Relaxed structures: I41/a CaZnF4(112) on P21/c NdCuS2(001)

1 cell of CaZnF4(112) on 1 of NdCuS2(001), with [11-1] along [100]; the film is strained by −1.6% and −3.2% in the plane and +3.1% along its normal. The learned potential PET-MAD placed the film on the substrate, for up to three pairs of terminations. DFT then relaxed up to 6 Å on each side of the interface, with the rest of the substrate held and the rest of the film rigid, and the same atoms of each slab alone.

The interface (12 Ca, 14 Cu, 48 F, 14 Nd, 28 S and 12 Zn atoms), relaxed in r2SCAN+rVV10:
128
Lattice="6.4957 0 0 0 7.1719 0 0 0 56" pbc="T T F"
S 2.603 5.082 6.691
Nd 1.931 0.262 8.033
Cu 0.973 4.679 8.246
S 5.816 6.425 8.312
S 0.255 2.599 8.475
Nd 4.302 4.093 8.679
Cu 5.624 1.136 9.817
S 3.401 1.67 9.976
S 2.242 5.561 10.139
Cu 6.484 6.016 10.529
Nd 1.384 3.182 11.463
S 5.274 4.408 11.692
S 6.37 0.827 12.039
Nd 3.775 6.823 12.189
Cu 5.134 2.463 13.168
S 2.91 1.969 13.557
S 1.79 5.203 13.572
Cu 6.061 4.709 13.96
Nd 0.92 0.37 14.901
S 4.816 6.346 15.077
S 5.91 2.76 15.432
Nd 3.309 3.956 15.608
Cu 4.664 1.123 16.548
S 2.44 1.617 16.937
S 1.32 5.555 16.952
Cu 5.591 6.049 17.341
Nd 0.45 3.216 18.281
S 4.346 4.412 18.457
S 5.44 0.826 18.813
Nd 2.839 6.802 18.988
Cu 4.194 2.463 19.929
S 1.97 1.969 20.318
S 0.85 5.203 20.333
Cu 5.121 4.709 20.721
Nd 6.476 0.37 21.662
S 3.876 6.346 21.838
S 4.97 2.76 22.193
Nd 2.369 3.956 22.369
Cu 3.724 1.123 23.309
S 1.5 1.617 23.698
S 0.38 5.555 23.713
Cu 4.651 6.049 24.102
Nd 6 3.234 25.045
S 3.405 4.409 25.157
S 4.519 0.823 25.563
Nd 1.907 6.796 25.754
Cu 3.296 2.432 26.687
S 1.013 1.986 27.128
S 6.399 5.289 27.182
Cu 4.215 4.681 27.384
S 2.959 6.261 28.468
Nd 5.457 0.434 28.55
Cu 2.434 1.195 28.943
S 4.08 2.866 28.883
Nd 1.444 4.014 29.137
S 0.828 1.543 30.588
F 0.155 5.186 30.672
F 4.846 7.05 30.725
F 2.552 4.473 31.391
F 3.959 2.532 32.113
Ca 4.888 4.661 32.062
Zn 1.861 2.732 32.241
Ca 1.563 6.365 32.252
Zn 4.83 0.814 32.415
F 3.653 6.43 32.837
F 0.338 3.728 33.047
F 6.105 6.461 33.256
F 1.91 1.172 33.387
F 4.912 1.38 34.277
F 4.599 4.36 34.343
F 1.868 6.049 34.693
F 2.017 3.187 35.083
Ca 6.224 2.955 35.321
Zn 6.2 6.484 35.254
Ca 2.869 1.071 35.409
Zn 3.111 4.753 35.494
F 0.59 0.904 35.816
F 4.359 6.581 36.067
F 0.052 4.93 36.312
F 4.18 2.721 36.525
F 2.807 4.958 37.384
F 2.601 0.939 37.706
F 0.196 2.693 37.676
F 6.374 6.785 38.216
Zn 4.022 2.913 38.44
Ca 0.817 4.731 38.529
Ca 4.12 6.536 38.542
Zn 0.912 1.183 38.629
F 5.058 4.48 38.852
F 4.746 1.405 39.392
F 2.334 3.155 39.362
F 2.133 6.307 39.686
F 0.759 1.372 40.545
F 4.644 6.279 40.837
F 0.553 4.525 40.867
F 4.326 3.199 41.377
Zn 1.974 6.5 41.601
Ca 5.265 1.145 41.69
Ca 2.072 2.95 41.703
Zn 5.36 4.769 41.789
F 3.011 0.894 42.013
F 0.286 6.741 42.523
F 2.698 4.991 42.553
F 0.085 2.721 42.847
F 5.207 4.958 43.706
F 5 0.984 44.005
F 2.603 2.688 44.019
F 2.241 6.868 44.571
Zn 6.351 2.955 44.746
Ca 3.184 4.79 44.788
Ca 6.492 6.581 44.902
Zn 3.362 1.218 45.044
F 0.92 4.513 45.111
F 4.65 3.126 45.681
F 0.532 1.469 45.784
F 4.459 6.533 46.018
F 3.05 1.408 46.973
F 2.922 4.668 46.994
F 0.41 6.311 47.196
F 0.057 3.374 47.717
Ca 1.01 1.268 48.008
Ca 4.307 3.168 48.025
Zn 4.165 6.656 47.977
Zn 1.323 4.826 48.102
F 5.237 1.067 48.527
F 2.342 6.603 48.808
F 4.872 5.151 48.898
F 2.21 3.166 49.013

The strained slab of I41/a CaZnF4(112) alone (12 Ca, 48 F and 12 Zn atoms), relaxed in r2SCAN+rVV10:
72
Lattice="6.4957 0 0 0 7.1719 0 0 0 32" pbc="T T F"
F 0.559 4.605 7.125
F 4.384 2.623 7.241
F 0.426 1.173 7.316
F 4.037 6.713 7.602
Zn 1.459 2.954 8.032
Ca 4.963 4.612 8.102
Ca 1.764 6.509 8.112
Zn 5.107 1.124 8.156
F 2.72 4.408 8.402
F 2.366 1.459 8.92
F 6.34 3.089 9.119
F 6.222 6.373 9.143
F 4.804 1.239 10.108
F 2.237 6.307 10.337
F 4.618 4.651 10.432
F 1.857 3.262 10.989
Zn 5.907 6.563 11.08
Ca 2.777 1.192 11.224
Ca 6.085 2.988 11.332
Zn 2.916 4.821 11.371
F 0.53 0.911 11.544
F 0.183 5.088 12.088
F 4.271 6.788 12.117
F 4.064 2.818 12.409
F 2.69 5.055 13.268
F 2.484 1.036 13.59
F 0.08 2.789 13.56
F 6.258 6.882 14.1
Zn 3.906 3.01 14.325
Ca 0.701 4.828 14.414
Ca 4.003 6.633 14.427
Zn 0.796 1.279 14.513
F 4.942 4.576 14.736
F 2.218 3.251 15.247
F 4.629 1.501 15.276
F 2.017 6.404 15.57
F 0.643 1.469 16.429
F 4.528 6.375 16.721
F 0.437 4.622 16.751
F 4.21 3.296 17.261
Zn 1.858 6.596 17.485
Ca 5.149 1.242 17.575
Ca 1.956 3.047 17.588
Zn 5.244 4.865 17.674
F 2.894 0.99 17.898
F 2.582 5.087 18.437
F 0.17 6.837 18.408
F 6.465 2.818 18.731
F 5.091 5.055 19.59
F 4.883 1.081 19.89
F 2.487 2.785 19.904
F 2.125 6.964 20.456
Zn 6.235 3.051 20.631
Ca 3.068 4.887 20.672
Ca 6.375 6.677 20.787
Zn 3.246 1.314 20.928
F 0.804 4.609 20.996
F 4.534 3.223 21.565
F 0.416 1.565 21.668
F 4.342 6.63 21.902
F 2.934 1.504 22.858
F 2.806 4.765 22.879
F 0.293 6.408 23.081
F 6.436 3.47 23.601
Ca 0.894 1.365 23.893
Ca 4.191 3.264 23.909
Zn 4.049 6.752 23.861
Zn 1.207 4.922 23.986
F 5.121 1.164 24.412
F 2.225 6.699 24.693
F 4.756 5.247 24.783
F 2.094 3.262 24.897
